Relaxed point defects in NaSiTaO5 (C2/c)

Each is one defect in a periodic cell, named by the atoms that it adds and removes. Nearby atoms may have rearranged, and its site needn't be the most stable one. Unless it was free, the lattice is the bulk crystal's, which may come from another functional.

One interstitial Si atom (Na10O50Si11Ta10, charge +3, atomic moments summing to 0.7 μB), loosely relaxed in r2SCAN:
81
Lattice="6.5435 4.3263 -6.6514 7.0481 4.3263 6.6099 10.1937 -4.3263 -0.0311" pbc="T T T"
Ta 16.692 0.064 -6.61
O 15.937 0.682 -5.001
Si 12.503 1.556 -5.049
Na 9.145 2.917 -5.009
O 4.686 2.512 -4.165
O 11.502 2.51 -4.17
O 13.325 0.608 -4.004
O 9.938 4.897 -4.035
Ta 15.074 -0.002 -3.356
Ta 11.741 4.354 -3.402
Ta 8.488 0.117 -3.314
O 6.692 3.694 -2.805
O 10.241 -0.526 -2.698
O 15.358 1.838 -2.601
O 13.499 3.81 -2.62
Na 17.602 1.499 -2.495
O 8.641 1.929 -2.455
O 11.804 6.064 -2.383
Na 11.25 1.395 -1.992
Si 10.973 -1.59 -1.696
O 7.629 -0.59 -1.708
O 14.354 -0.616 -1.712
Si 14.371 2.782 -1.701
Si 7.515 2.858 -1.693
O 10.906 3.584 -1.701
O 17.789 3.647 -1.714
Na 4.078 1.484 -1.578
Si 21.056 2.808 -1.63
Na 14.012 5.737 -1.332
O 9.904 -2.516 -0.882
O 13.343 1.827 -0.851
O 16.793 6.2 -0.919
O 4.993 -0.482 -0.762
O 19.865 1.995 -0.766
O 11.82 -0.631 -0.692
O 6.626 1.886 -0.739
O 15.25 3.705 -0.667
O 8.049 4.147 -0.737
O 21.975 3.712 -0.644
Ta 17 4.472 -0.182
Ta 6.802 -0.013 -0.074
Ta 13.55 0.017 -0.038
Si 18.748 1.13 0.065
Ta 10.775 3.937 0.094
O 1.78 0.639 0.578
O 15.348 0.571 0.601
O 17.499 2.123 0.605
O 18.76 4.815 0.612
O 12.258 5.012 0.573
O 6.944 -1.853 0.684
O 13.884 -1.807 0.731
O 8.532 0.43 0.732
O 10.388 2.266 0.853
O 13.936 6.945 0.869
O 9.368 4.916 1.422
Na 5.986 2.831 1.463
Na 9.386 -1.464 1.63
O 5.977 0.606 1.64
O 12.778 0.66 1.614
Si 16.228 1.474 1.595
Si 2.638 1.588 1.586
O 16.265 4.949 1.572
Si 9.319 1.412 1.741
Si 12.921 5.99 1.71
Na 13.166 2.845 1.827
Na 19.579 2.908 2.095
O 11.821 -1.762 2.398
O 15.38 2.581 2.396
O 8.323 2.459 2.486
O 17.04 0.46 2.559
O 13.71 4.976 2.698
O 10.162 0.488 2.764
Ta 12.023 0.032 3.261
Ta 8.536 4.187 3.395
O 10.406 3.771 3.825
O 13.783 -0.511 3.988
O 19.002 1.757 4.026
O 12.287 1.866 4.027
Si 11.271 2.838 4.842
Na 14.627 1.485 5.003
O 7.809 3.625 4.979

O in place of one Na atom (Na9O51Si10Ta10, charge +1), loosely relaxed in r2SCAN:
80
Lattice="6.5435 4.3263 -6.6514 7.0481 4.3263 6.6099 10.1937 -4.3263 -0.0311" pbc="T T T"
O 15.196 2.237 -5.207
O 15.67 0.939 -5.128
Na 9.116 2.875 -4.987
Si 12.528 1.471 -4.947
O 11.551 2.509 -4.198
O 4.732 2.583 -4.174
O 10.013 4.831 -4.067
O 13.345 0.53 -3.925
Ta 8.384 0.006 -3.353
Ta 11.804 4.329 -3.384
Ta 15.1 -0.042 -3.193
O 10.183 -0.529 -2.712
O 13.56 3.721 -2.702
O 6.773 3.786 -2.743
O 8.631 1.844 -2.569
O 11.987 6.165 -2.623
O 15.408 1.747 -2.437
Na 14.618 5.738 -2.027
Si 21.174 2.782 -1.761
Si 10.998 -1.544 -1.734
O 7.619 -0.633 -1.679
Na 17.764 1.477 -1.699
Si 7.625 2.814 -1.737
Si 14.377 2.76 -1.674
O 11.022 3.691 -1.717
O 17.785 3.696 -1.673
O 14.392 -0.693 -1.64
Na 10.966 1.454 -1.644
Na 4.044 1.42 -1.406
O 9.964 -2.558 -0.982
O 6.576 1.861 -0.877
O 9.98 6.148 -0.86
O 13.354 1.818 -0.806
O 16.792 6.152 -0.843
O 11.82 -0.571 -0.719
O 22.019 3.742 -0.742
O 8.436 3.794 -0.73
O 15.197 3.795 -0.719
O 5.106 -0.625 -0.615
Ta 6.876 0.13 -0.081
Ta 10.259 4.32 -0.086
Ta 16.964 4.33 -0.036
Ta 13.54 0.031 0.051
O 8.614 0.629 0.577
O 12.009 4.938 0.616
O 18.796 4.854 0.617
O 15.364 0.535 0.666
O 1.693 0.614 0.703
O 17.208 2.497 0.733
O 7.152 -2 0.769
O 13.8 -1.835 0.772
O 10.465 2.517 0.754
O 13.825 6.967 0.849
Na 19.702 2.854 1.431
O 6.099 0.604 1.626
O 12.765 0.636 1.641
Si 16.214 1.548 1.619
Si 9.449 1.558 1.618
O 9.459 4.962 1.599
O 16.205 4.974 1.61
Si 12.818 5.936 1.622
Si 2.6 1.547 1.684
Na 5.992 2.878 1.755
Na 12.747 2.886 1.768
O 8.437 2.531 2.476
O 15.2 2.504 2.485
O 11.846 -1.86 2.597
O 17.079 0.575 2.605
O 13.639 4.934 2.615
O 10.235 0.615 2.672
Ta 8.708 4.375 3.22
Ta 11.959 -0.038 3.316
O 13.818 -0.518 3.935
O 19.096 1.834 4.043
O 10.453 3.797 4.007
O 12.29 1.823 4.082
Na 14.661 1.466 4.799
O 7.88 3.648 4.918
Si 11.293 2.763 4.962
Ta 7.092 4.317 6.44

O in place of one Na atom (Na9O51Si10Ta10, charge -1), loosely relaxed in r2SCAN:
80
Lattice="6.5435 4.3263 -6.6514 7.0481 4.3263 6.6099 10.1937 -4.3263 -0.0311" pbc="T T T"
Na 9.154 2.857 -5.113
O 15.953 0.654 -5.017
Si 12.467 1.462 -5.001
O 4.766 2.533 -4.104
O 11.503 2.453 -4.123
O 10.008 4.805 -4.082
O 13.409 0.608 -3.984
Ta 15.202 0.078 -3.354
Ta 11.772 4.282 -3.357
O 10.164 -0.541 -2.728
O 13.532 3.735 -2.658
O 8.582 1.826 -2.557
O 6.763 3.782 -2.62
O 11.961 6.145 -2.595
O 15.421 1.802 -2.434
Na 4.315 1.462 -1.785
Si 10.96 -1.559 -1.737
O 7.571 -0.609 -1.721
O 14.357 -0.634 -1.717
Na 17.789 1.475 -1.73
Si 14.358 2.761 -1.657
Si 21.172 2.788 -1.746
O 10.979 3.71 -1.68
O 17.757 3.712 -1.7
Na 10.903 1.461 -1.608
Si 7.583 2.756 -1.65
Na 14.309 5.78 -1.602
O 9.927 -2.556 -0.97
O 9.929 6.171 -0.878
O 6.586 1.808 -0.779
O 13.335 1.812 -0.801
O 16.843 6.146 -0.775
O 11.782 -0.594 -0.721
O 5.009 -0.48 -0.729
O 8.441 3.735 -0.662
O 22.016 3.72 -0.714
O 15.143 3.787 -0.67
Ta 13.567 -0.048 -0.062
Ta 10.164 -4.256 -0.014
Ta 6.839 -0.101 0.001
Ta 16.967 4.269 -0.036
Ta 10.2 4.398 -0.027
O 8.872 0.783 0.399
O 6.704 -2.036 0.523
O 15.338 0.493 0.648
O 1.761 0.611 0.645
O 11.991 4.99 0.573
O 17.15 2.424 0.701
O 13.832 -1.848 0.757
O 10.557 2.61 0.848
O 18.686 4.646 0.804
O 13.862 6.87 0.774
O 8.546 -0.6 0.872
Na 6.044 2.804 1.547
O 12.759 0.59 1.601
Si 16.164 1.503 1.616
Na 12.844 2.855 1.572
O 9.416 4.962 1.641
O 16.137 4.96 1.583
Si 12.822 5.931 1.613
O 6.103 0.567 1.664
Si 2.627 1.537 1.66
Si 9.544 1.661 1.687
Na 19.619 2.838 1.827
O 8.379 2.513 2.43
O 15.171 2.482 2.47
O 11.895 -1.868 2.599
O 17.017 0.525 2.6
O 13.6 4.878 2.585
O 10.255 0.649 2.695
Ta 15.4 4.331 3.248
Ta 12.013 -0.013 3.274
Ta 8.605 4.307 3.318
O 10.39 3.706 3.939
O 13.832 -0.487 3.962
O 19.048 1.834 4.01
O 12.293 1.819 4.104
Na 14.589 1.476 5.005
Si 11.271 2.767 4.955
O 7.852 3.683 4.963

O in place of one Na atom (Na9O51Si10Ta10, charge -3), loosely relaxed in r2SCAN:
80
Lattice="6.5435 4.3263 -6.6514 7.0481 4.3263 6.6099 10.1937 -4.3263 -0.0311" pbc="T T T"
O 16.036 0.58 -4.992
Si 12.596 1.495 -5.031
Na 9.103 2.827 -4.962
O 11.573 2.448 -4.151
O 4.785 2.484 -4.111
O 13.484 0.58 -4.025
O 9.949 4.812 -4.017
Ta 11.767 4.274 -3.377
Ta 15.31 0.002 -3.302
O 10.184 -0.561 -2.717
O 8.52 1.838 -2.659
O 13.521 3.736 -2.635
O 11.971 6.136 -2.579
O 6.756 3.691 -2.517
O 15.433 1.777 -2.431
Na 17.847 1.463 -1.779
Si 10.987 -1.591 -1.74
O 14.312 -0.65 -1.731
O 7.644 -0.621 -1.673
Na 4.247 1.421 -1.698
Si 14.38 2.754 -1.663
Si 21.159 2.776 -1.74
O 10.944 3.683 -1.703
O 17.748 3.708 -1.724
Na 14.326 5.753 -1.654
Na 10.837 1.443 -1.561
Si 7.651 2.609 -1.432
O 9.949 -2.563 -0.936
O 6.323 1.797 -0.858
O 13.352 1.814 -0.797
O 16.854 6.139 -0.777
O 9.957 6.159 -0.844
O 11.785 -0.605 -0.709
O 5.063 -0.512 -0.686
O 22.025 3.725 -0.722
O 15.188 3.78 -0.691
O 8.387 3.899 -0.678
O 8.485 1.491 -0.197
Ta 13.587 -0.045 -0.059
Ta 10.185 -4.293 -0.031
Ta 10.188 4.309 -0.022
Ta 17.018 4.29 -0.034
Ta 7.009 0.044 0.077
O 6.883 -1.949 0.57
O 15.384 0.502 0.607
O 1.793 0.577 0.636
O 11.999 4.915 0.581
O 17.201 2.442 0.725
O 18.774 4.719 0.725
O 13.828 -1.852 0.772
O 10.436 2.52 0.753
O 13.865 6.812 0.758
O 8.46 -0.077 1.393
Si 9.26 1.415 1.414
O 5.943 0.614 1.641
O 12.859 0.591 1.61
Si 16.201 1.499 1.606
Na 12.702 2.824 1.635
O 16.19 4.922 1.598
Si 12.825 5.873 1.605
Si 2.615 1.532 1.668
Na 5.942 2.829 1.65
O 9.461 4.951 1.669
Na 19.65 2.838 1.83
O 8.361 2.474 2.392
O 11.853 -1.849 2.549
O 10.372 0.769 2.549
O 15.2 2.457 2.47
O 17.041 0.5 2.579
O 13.604 4.8 2.559
Ta 11.95 0.027 3.233
Ta 8.644 4.202 3.266
Ta 15.393 4.314 3.272
O 13.819 -0.517 3.959
O 19.054 1.788 4.017
O 10.414 3.68 3.958
O 12.325 1.808 4.134
Na 14.538 1.474 5.049
Si 11.323 2.779 4.996
O 7.864 3.655 4.956

O in place of one Na atom (Na9O51Si10Ta10, charge +2, atomic moments summing to 0.9 μB), loosely relaxed in r2SCAN:
80
Lattice="6.5435 4.3263 -6.6514 7.0481 4.3263 6.6099 10.1937 -4.3263 -0.0311" pbc="T T T"
O 15.63 1.147 -5.129
Na 9.131 2.873 -5
Si 12.5 1.44 -4.918
O 11.548 2.509 -4.201
O 4.748 2.606 -4.188
O 10.006 4.827 -4.054
O 13.373 0.522 -3.927
Ta 11.808 4.342 -3.39
Ta 8.384 0.006 -3.338
Ta 15.088 -0.097 -3.104
O 6.784 3.812 -2.753
O 10.182 -0.537 -2.698
O 13.568 3.702 -2.724
O 8.639 1.849 -2.564
O 11.999 6.166 -2.618
O 15.394 1.728 -2.448
Na 14.68 5.689 -2.094
Si 7.649 2.844 -1.752
Si 21.179 2.786 -1.762
Si 11.001 -1.557 -1.729
O 7.61 -0.637 -1.664
Na 17.785 1.485 -1.673
Si 14.365 2.744 -1.675
O 11.045 3.679 -1.723
O 17.773 3.696 -1.664
O 14.401 -0.763 -1.59
Na 10.945 1.439 -1.602
Na 3.957 1.372 -1.352
O 9.967 -2.58 -0.975
O 6.567 1.915 -0.894
O 9.998 6.153 -0.853
O 13.345 1.795 -0.816
O 22.034 3.765 -0.753
O 16.794 6.153 -0.825
O 11.826 -0.592 -0.708
O 8.458 3.811 -0.741
O 15.191 3.776 -0.718
O 5.096 -0.61 -0.626
Ta 6.845 0.205 -0.117
Ta 10.289 4.317 -0.105
Ta 16.944 4.325 -0.026
Ta 13.521 0.036 0.102
O 8.61 0.639 0.548
O 18.806 4.847 0.616
O 12.022 4.938 0.621
O 15.352 0.537 0.678
O 1.683 0.616 0.704
O 10.477 2.513 0.742
O 17.207 2.496 0.739
O 7.164 -1.971 0.819
O 13.79 -1.831 0.808
O 13.83 6.966 0.84
O 8.625 -2.009 1.385
Na 19.707 2.853 1.413
O 6.097 0.611 1.617
Si 16.215 1.548 1.625
Si 9.451 1.558 1.596
O 9.477 4.977 1.584
O 16.212 4.972 1.623
Si 12.83 5.937 1.624
O 12.748 0.654 1.661
Si 2.586 1.544 1.705
Na 5.947 2.884 1.797
Na 12.75 2.9 1.783
O 8.438 2.534 2.444
O 15.203 2.505 2.496
O 11.815 -1.869 2.606
O 17.081 0.573 2.611
O 13.649 4.945 2.625
O 10.218 0.601 2.659
Ta 8.727 4.376 3.171
Ta 11.941 -0.045 3.334
O 13.81 -0.534 3.925
O 19.095 1.816 4.048
O 10.448 3.783 3.997
O 12.279 1.811 4.088
Na 14.687 1.46 4.71
O 7.915 3.575 4.887
Si 11.288 2.759 4.963
Ta 7.147 4.256 6.361

O in place of one Na atom (Na9O51Si10Ta10, charge -2, atomic moments summing to 0.9 μB), loosely relaxed in r2SCAN:
80
Lattice="6.5435 4.3263 -6.6514 7.0481 4.3263 6.6099 10.1937 -4.3263 -0.0311" pbc="T T T"
O 15.965 0.633 -5.024
Si 12.557 1.515 -5.028
Na 9.112 2.841 -4.989
O 11.546 2.467 -4.151
O 4.758 2.496 -4.118
O 13.431 0.593 -4.011
O 9.998 4.822 -4.043
Ta 11.777 4.279 -3.351
Ta 15.23 0.04 -3.349
O 10.19 -0.566 -2.726
O 6.778 3.767 -2.668
O 8.56 1.826 -2.604
O 13.547 3.737 -2.649
O 11.977 6.131 -2.567
O 15.427 1.789 -2.448
Na 4.203 1.443 -1.768
Na 17.832 1.464 -1.788
Si 10.994 -1.596 -1.749
O 7.662 -0.619 -1.667
O 14.352 -0.63 -1.726
Si 14.383 2.755 -1.656
Si 21.161 2.761 -1.721
O 10.975 3.673 -1.694
O 17.768 3.695 -1.698
Na 10.884 1.435 -1.59
Si 7.55 2.708 -1.632
Na 14.305 5.76 -1.577
O 9.952 -2.568 -0.951
O 6.327 1.804 -1.009
O 13.353 1.816 -0.795
O 9.954 6.124 -0.844
O 16.859 6.148 -0.774
O 11.808 -0.614 -0.729
O 5.054 -0.489 -0.701
O 22.015 3.714 -0.705
O 8.381 3.815 -0.729
O 15.19 3.776 -0.677
Ta 13.59 -0.045 -0.057
Ta 10.171 -4.283 -0.018
Ta 6.912 0.034 0.016
Ta 10.172 4.283 -0.019
Ta 17.013 4.291 -0.032
O 8.304 1.486 0.066
O 6.881 -1.908 0.614
O 15.379 0.504 0.624
O 11.974 4.889 0.613
O 1.772 0.579 0.667
O 17.206 2.447 0.742
O 10.432 2.464 0.748
O 18.776 4.736 0.71
O 13.833 -1.852 0.767
O 13.841 6.817 0.761
O 8.714 -0.133 1.134
Si 9.33 1.429 1.535
O 12.825 0.581 1.612
Si 16.205 1.497 1.617
Na 12.735 2.822 1.648
O 9.418 4.895 1.646
O 16.197 4.937 1.605
Si 12.807 5.876 1.612
O 6.05 0.605 1.663
Si 2.622 1.537 1.67
Na 5.971 2.827 1.662
Na 19.614 2.807 1.782
O 8.382 2.418 2.507
O 15.199 2.461 2.476
O 11.874 -1.854 2.575
O 17.039 0.494 2.592
O 13.617 4.83 2.576
O 10.348 0.748 2.68
Ta 11.986 0.012 3.271
Ta 8.63 4.196 3.298
Ta 15.408 4.306 3.26
O 13.83 -0.524 3.976
O 19.063 1.782 4.007
O 10.425 3.695 3.953
O 12.347 1.817 4.147
Si 11.316 2.777 4.983
O 7.863 3.658 4.974
Na 14.563 1.471 5.056

O in place of one Ta atom (Na10O51Si10Ta9, charge +1, atomic moments summing to 1.7 μB), loosely relaxed in r2SCAN:
80
Lattice="6.5435 4.3263 -6.6514 7.0481 4.3263 6.6099 10.1937 -4.3263 -0.0311" pbc="T T T"
O 7.812 4.821 -5.361
Si 12.633 1.534 -5.065
Na 8.944 2.794 -5.099
O 16.785 0.832 -5.002
O 4.92 2.589 -4.264
O 13.639 0.563 -4.227
O 9.983 4.73 -4.184
O 11.649 2.417 -4.1
Ta 11.816 4.283 -3.428
Ta 15.221 -0.092 -3.268
O 10.112 -0.603 -2.748
O 6.843 3.822 -2.658
O 13.577 3.794 -2.693
O 11.857 6.153 -2.708
O 15.434 1.812 -2.641
O 8.597 1.802 -2.549
Na 10.951 1.456 -1.941
O 14.397 -0.67 -1.751
Si 21.11 2.745 -1.806
Si 14.437 2.768 -1.756
O 7.55 -0.648 -1.688
Si 7.62 2.767 -1.675
O 10.97 3.704 -1.722
O 17.816 3.761 -1.67
Si 10.834 -1.51 -1.589
Na 17.768 1.513 -1.619
Na 4.045 1.453 -1.493
Na 14.426 5.743 -1.47
O 13.419 1.815 -0.892
O 9.93 6.159 -0.857
O 11.804 -0.402 -0.843
O 6.536 1.858 -0.848
O 16.773 6.156 -0.761
O 15.264 3.73 -0.748
O 9.801 -2.175 -0.602
O 4.968 -0.497 -0.647
O 21.997 3.567 -0.61
O 8.416 3.741 -0.64
Ta 6.798 0.034 -0.079
Ta 10.246 4.277 -0.08
Ta 13.494 0.042 -0.028
Ta 16.996 4.315 0.015
O 13.556 -1.93 0.613
O 15.341 0.472 0.601
O 18.823 4.84 0.621
O 14.041 6.501 0.616
O 7.027 -1.797 0.71
O 8.531 0.649 0.661
O 17.184 2.446 0.693
O 11.929 4.859 0.658
O 10.419 2.54 0.846
Na 19.924 2.913 1.281
Na 9.372 -1.398 1.465
Si 12.945 5.848 1.516
O 6.01 0.629 1.622
O 12.788 0.598 1.616
Si 16.142 1.528 1.56
Na 6.115 2.855 1.614
O 16.234 4.93 1.64
Si 9.38 1.585 1.684
Na 12.773 2.86 1.69
O 9.409 5.051 1.65
Si 2.575 1.584 1.801
O 15.119 2.488 2.391
O 10.227 0.556 2.626
O 16.987 0.567 2.573
O 8.382 2.555 2.556
O 13.582 4.82 2.642
O 11.951 -1.786 2.752
Ta 8.608 4.454 3.186
Ta 15.371 4.28 3.253
Ta 12.007 0.107 3.388
O 12.162 1.956 4.047
O 13.859 -0.363 4.052
O 10.209 3.806 4.132
O 18.89 1.732 4.263
O 7.264 3.53 4.82
Si 11.166 2.825 5.012
Na 14.843 1.469 5.223
O 6.71 3.999 5.886

O in place of one Ta atom (Na10O51Si10Ta9, charge +3, atomic moments summing to 3.4 μB), loosely relaxed in r2SCAN:
80
Lattice="6.5435 4.3263 -6.6514 7.0481 4.3263 6.6099 10.1937 -4.3263 -0.0311" pbc="T T T"
O 7.089 4.479 -5.356
Si 12.605 1.55 -5.044
Na 9.198 2.817 -5.006
O 4.907 2.689 -4.328
O 13.553 0.569 -4.143
O 11.585 2.453 -4.125
O 9.939 4.834 -4.035
Ta 11.826 4.291 -3.405
Ta 8.348 0.024 -3.343
Ta 15.113 -0.099 -3.149
O 10.217 -0.481 -2.782
O 13.585 3.777 -2.722
O 11.934 6.135 -2.655
O 15.433 1.799 -2.649
O 8.601 1.854 -2.564
O 6.762 3.816 -2.621
Na 11.042 1.491 -1.879
Si 21.081 2.678 -1.83
Si 14.425 2.76 -1.758
Si 10.912 -1.422 -1.676
O 14.311 -0.75 -1.685
Si 7.605 2.781 -1.663
O 11.004 3.703 -1.679
O 17.809 3.682 -1.669
O 7.662 -0.617 -1.649
Na 17.727 1.454 -1.542
Na 14.399 5.704 -1.519
Na 3.996 1.392 -1.323
O 13.387 1.794 -0.934
O 9.635 -2.056 -0.783
O 6.562 1.84 -0.823
O 9.941 6.144 -0.817
O 16.748 6.131 -0.784
O 5.015 -0.564 -0.666
O 11.792 -0.47 -0.713
O 22.015 3.562 -0.665
O 15.249 3.711 -0.742
O 8.436 3.751 -0.643
Ta 10.257 4.26 -0.063
Ta 6.814 0.021 -0.05
Ta 16.993 4.307 0.011
Ta 13.511 0.103 0.053
O 15.338 0.568 0.624
O 11.992 4.893 0.648
O 18.8 4.879 0.607
O 13.747 -1.827 0.746
O 1.646 0.596 0.723
O 8.544 0.613 0.693
O 14.092 6.613 0.725
O 7.047 -1.805 0.752
O 17.215 2.479 0.76
O 10.417 2.542 0.881
Na 19.825 2.931 1.293
Na 9.371 -1.483 1.59
O 5.97 0.635 1.617
Si 16.168 1.567 1.624
Na 6.028 2.877 1.603
O 16.177 4.938 1.608
Si 12.89 5.879 1.584
O 12.758 0.665 1.652
Si 9.363 1.581 1.697
O 9.453 5.064 1.684
Si 12.829 -2.675 1.759
Na 12.715 2.901 1.845
O 11.726 -1.808 2.536
O 15.164 2.508 2.503
O 17.002 0.559 2.602
O 8.358 2.554 2.563
O 10.171 0.559 2.681
O 13.588 4.888 2.678
Ta 8.637 4.424 3.167
Ta 11.919 0.034 3.364
O 13.793 -0.527 3.939
O 12.175 1.875 4.063
O 10.229 3.78 4.127
O 18.848 1.681 4.351
Na 14.531 1.493 4.93
O 7.268 3.491 4.88
Si 11.176 2.779 5.003
O 16.65 -0.084 5.486

O in place of one Ta atom (Na10O51Si10Ta9, charge -1, atomic moments summing to 1.7 μB), loosely relaxed in r2SCAN:
80
Lattice="6.5435 4.3263 -6.6514 7.0481 4.3263 6.6099 10.1937 -4.3263 -0.0311" pbc="T T T"
Na 8.779 3.022 -5.413
Si 12.565 1.517 -4.995
O 16.063 0.657 -4.94
O 11.563 2.459 -4.102
O 13.369 0.511 -4.022
O 9.962 4.89 -4.017
Ta 15.253 0.014 -3.529
Ta 11.753 4.296 -3.424
Ta 8.424 0.105 -3.35
O 10.244 -0.458 -2.706
O 6.755 3.707 -2.644
O 13.524 3.771 -2.648
O 12.008 6.123 -2.572
O 15.386 1.795 -2.519
O 8.63 1.838 -2.424
Na 17.74 1.459 -1.904
Si 21.19 2.724 -1.771
Si 10.991 -1.475 -1.668
O 7.629 -0.608 -1.662
Na 11.084 1.48 -1.709
Si 14.376 2.75 -1.696
O 10.943 3.706 -1.682
O 17.782 3.699 -1.682
O 14.384 -0.698 -1.648
Si 7.565 2.783 -1.614
Na 14.299 5.695 -1.524
Na 3.842 1.411 -1.271
O 9.766 -2.223 -0.901
O 13.32 1.848 -0.826
O 22.048 3.841 -0.823
O 16.731 6.149 -0.83
O 4.998 -0.558 -0.69
O 11.843 -0.545 -0.653
O 6.595 1.831 -0.711
O 15.213 3.718 -0.671
O 10.07 6.171 -0.732
O 8.363 3.833 -0.646
Ta 13.686 0.012 -0.098
Ta 17.003 4.308 -0.064
Ta 6.811 -0.048 -0.047
Ta 10.21 4.254 -0.05
O 2.07 0.798 0.372
O 15.413 0.685 0.594
O 18.775 4.886 0.606
O 13.846 6.465 0.63
O 8.551 0.498 0.723
O 7 -1.851 0.77
O 10.319 2.463 0.786
O 11.902 4.692 0.806
O 13.987 -1.674 0.94
O 17.278 2.553 0.853
Na 9.641 -1.552 1.319
Na 19.702 2.881 1.475
O 5.985 0.603 1.636
Si 2.678 1.617 1.597
Si 16.209 1.612 1.648
Na 6.057 2.864 1.553
O 16.196 5.032 1.615
Si 12.789 5.799 1.636
O 12.802 0.658 1.662
Si 9.342 1.517 1.697
Na 12.915 2.842 1.732
O 9.339 4.974 1.658
O 11.767 6.808 2.388
O 11.826 -1.812 2.48
O 15.214 2.548 2.535
O 16.972 0.547 2.623
O 8.341 2.503 2.55
O 10.198 0.55 2.679
O 13.63 4.886 2.716
Ta 12.016 0.019 3.232
Ta 8.6 4.383 3.221
O 13.79 -0.559 4.001
O 10.267 3.757 4.049
O 18.963 1.784 4.122
O 12.213 1.864 4.063
Na 14.698 1.486 4.882
O 7.448 3.55 4.919
Si 11.198 2.769 4.959
O 6.799 3.976 5.967

O in place of one Ta atom (Na10O51Si10Ta9, charge -3), loosely relaxed in r2SCAN:
80
Lattice="6.5435 4.3263 -6.6514 7.0481 4.3263 6.6099 10.1937 -4.3263 -0.0311" pbc="T T T"
Na 8.652 3.098 -5.893
Si 12.565 1.525 -5.003
O 16.048 0.758 -4.83
O 4.662 2.51 -4.129
O 11.571 2.487 -4.14
O 13.365 0.572 -3.975
O 10.027 4.947 -3.967
Ta 8.472 0.094 -3.354
Ta 15.225 0.064 -3.446
Ta 11.725 4.267 -3.335
O 10.282 -0.38 -2.777
O 6.741 3.712 -2.64
O 13.552 3.774 -2.643
O 12.003 6.133 -2.467
O 8.602 1.83 -2.434
O 15.394 1.802 -2.402
Na 17.723 1.462 -1.829
Si 10.954 -1.522 -1.719
O 7.56 -0.545 -1.744
O 10.946 3.672 -1.695
O 17.76 3.721 -1.697
Na 14.2 5.795 -1.663
Si 10.851 6.94 -1.678
O 14.384 -0.67 -1.61
Na 11.017 1.472 -1.55
Si 7.513 2.736 -1.629
Si 14.369 2.787 -1.641
Na 3.821 1.424 -1.279
O 9.784 -2.288 -1.035
O 9.743 5.984 -0.999
O 16.82 6.168 -0.921
O 13.315 1.89 -0.765
O 5.006 -0.551 -0.685
O 11.837 -0.565 -0.671
O 6.528 1.793 -0.743
O 15.183 3.806 -0.651
O 8.276 3.723 -0.596
O 21.645 3.337 -0.283
O 12.885 7.788 -0.246
Ta 13.662 0.02 -0.068
Ta 16.996 4.362 -0.054
Ta 6.806 -0.053 -0.017
Ta 10.062 4.261 0.016
O 2.193 0.891 0.388
O 13.556 6.686 0.528
O 15.42 0.708 0.579
O 18.779 4.85 0.642
O 6.996 -1.893 0.708
O 8.604 0.459 0.661
O 10.38 2.407 0.699
O 11.867 4.773 0.68
O 17.261 2.583 0.823
O 14.076 -1.599 1.004
Na 9.928 -1.605 1.06
Na 6.154 2.869 1.523
Si 9.385 1.503 1.638
Si 2.775 1.648 1.615
Si 16.243 1.598 1.646
Na 12.882 2.878 1.622
O 9.389 4.979 1.578
O 16.168 5.125 1.555
Si 12.629 5.823 1.647
O 6.04 0.581 1.656
O 12.829 0.678 1.674
Na 19.53 2.868 1.832
O 8.376 2.488 2.43
O 11.92 -1.784 2.515
O 15.246 2.573 2.504
O 13.675 4.971 2.527
O 17.014 0.539 2.607
O 10.265 0.57 2.644
Ta 12.058 0.033 3.269
Ta 8.607 4.31 3.411
O 10.545 3.796 3.81
O 19.037 1.888 3.987
O 13.853 -0.508 4.089
O 12.341 1.847 4.086
Si 11.284 2.809 4.867
O 8.169 3.567 4.943
Na 14.794 1.468 5.023

O in place of one Ta atom (Na10O51Si10Ta9, charge -5), loosely relaxed in r2SCAN:
80
Lattice="6.5435 4.3263 -6.6514 7.0481 4.3263 6.6099 10.1937 -4.3263 -0.0311" pbc="T T T"
Na 6.972 4.287 -6.521
Si 12.637 1.527 -4.935
O 16.1 0.706 -4.83
O 4.863 2.452 -4.107
O 13.414 0.457 -3.999
O 11.708 2.453 -3.984
O 10.063 4.928 -4.023
Ta 15.283 -0.02 -3.441
Ta 8.443 0.031 -3.309
Ta 11.75 4.335 -3.305
O 10.268 -0.448 -2.674
O 13.607 3.877 -2.584
O 15.396 1.822 -2.493
O 6.804 3.781 -2.512
O 11.945 6.117 -2.494
O 8.605 1.786 -2.429
Si 11.015 -1.53 -1.651
O 7.646 -0.692 -1.653
Na 11.144 1.46 -1.734
Si 14.408 2.802 -1.674
O 10.976 3.639 -1.693
O 17.854 3.71 -1.694
O 14.433 -0.674 -1.623
Si 7.586 2.73 -1.58
Si 21.079 2.754 -1.636
Na 3.989 1.415 -1.374
Na 17.666 1.441 -1.442
Na 14.141 5.805 -1.302
O 16.774 6.13 -0.969
O 9.885 5.965 -0.931
O 9.943 -2.322 -0.831
O 6.552 1.759 -0.766
O 13.354 1.879 -0.827
O 5.093 -0.663 -0.685
O 11.924 -0.536 -0.688
O 22.189 3.549 -0.715
O 15.264 3.734 -0.641
O 8.408 3.643 -0.529
O 20.782 3.978 -0.26
Ta 13.715 0.043 -0.061
Ta 6.849 -0.081 -0.004
Ta 10.236 4.265 0.043
Ta 17.011 4.427 -0.043
O 2.389 0.874 0.231
O 15.494 0.757 0.486
O 8.647 0.529 0.587
O 12.01 4.789 0.697
O 18.725 5.013 0.676
O 10.538 2.403 0.761
O 17.364 2.574 0.775
O 14.015 6.521 0.786
O 7.11 -1.855 0.855
O 14.155 -1.587 0.993
Na 9.705 -1.537 1.263
Si 2.849 1.609 1.526
Na 19.705 2.852 1.521
O 12.875 0.672 1.648
Si 9.469 1.497 1.607
Si 16.316 1.618 1.584
O 16.217 4.936 1.631
O 9.468 4.958 1.591
Si 12.938 5.807 1.642
O 6.081 0.56 1.661
Na 6.17 2.824 1.686
Na 12.778 2.841 1.806
O 11.915 -1.829 2.357
O 8.478 2.487 2.398
O 17.077 0.526 2.495
O 15.313 2.501 2.513
O 10.267 0.453 2.567
O 13.631 4.76 2.73
Ta 12.088 -0.073 3.233
Ta 8.623 4.309 3.379
O 13.864 -0.608 3.872
O 10.493 3.823 3.939
O 12.254 1.823 3.989
O 19.038 1.858 4.009
O 7.798 3.54 4.738
Si 11.276 2.766 4.884
Na 14.99 1.372 5.069
